Computed properties of InSiO (R-3m)

InSiO was built from YSiO (R-3m; itself a constructed crystal) by replacing Y by La, then replacing La by In.

Method
PBEsol: plane-wave DFT (VASP), gave the structure
MACE-MPA-0: machine-learned potential, relaxed for itself
r2SCAN: meta-GGA DFT (VASP), relaxed for itself

Computing times, on virtual CPUs of a shared Intel Xeon server
Method | k-points | One run
PBEsol (VASP) | 10×10×10 | 36 s on 6 CPUs
r2SCAN (VASP) | 10×10×10 | 59 s on 8 CPUs
SCAN0 (VASP) | 4×4×4 | 4 min on 8 CPUs
HSE06 (VASP) | 4×4×4 | 5.5 min on 8 CPUs
RPA@r2SCAN (VASP) | n/a | 2.7 h on 16 CPUs
MACE-MPA-0 | n/a | under 1 s on 1 CPU
One run is the wall time to compute the 6-atom cell from scratch, at fixed geometry with those k-points, plus any analysis of its bands, orbitals and charges, which differs between methods. Semilocal runs correct the energies, forces and stresses of HSE06 (VASP) for a coarse k-mesh, and a single run's time leaves them out. The RPA's time for a cell covers about twenty starts of its program, on the primitive cell and several k-meshes, which count as one run.

A machine-learned potential finds that this structure, once disturbed, distorts and gains at least 198 meV per atom.

Structure
The crystal is trigonal (R-3m). Its primitive cell in JSON:
{"lattice_angstrom": [[1.8576, 3.2175, 0.0], [-1.8576, 3.2175, 0.0], [0.0, -2.145, 8.0034]], "species": ["O", "O", "Si", "Si", "In", "In"], "fractional": [[0.1295, 0.1295, 0.3886], [0.8705, 0.8705, 0.6114], [0.3528, 0.3528, 0.0582], [0.6472, 0.6472, 0.9418], [0.2242, 0.2242, 0.6726], [0.7758, 0.7758, 0.3274]]}

In has 4 O at 2.20 to 2.27 Å.

Properties
Property | Method and value
Formation energy (eV/atom) | MACE-MPA-0 gives −0.740, r2SCAN gives −0.764
Volume per atom (Å³) | PBEsol gives 15.95, MACE-MPA-0 gives 16.64, r2SCAN gives 16.08

Stability
At 0 K, MACE-MPA-0 finds almost no stiffness against one strain. The RPA's numerical error is about 5 meV per atom in a crystal with a clear gap and 15 in one without, or at times three times that, so it doesn't resolve smaller differences. In RPA@r2SCAN (VASP), at the PBEsol geometry and so with some strain energy, this crystal's formation energy from the elements is −0.739 eV/atom.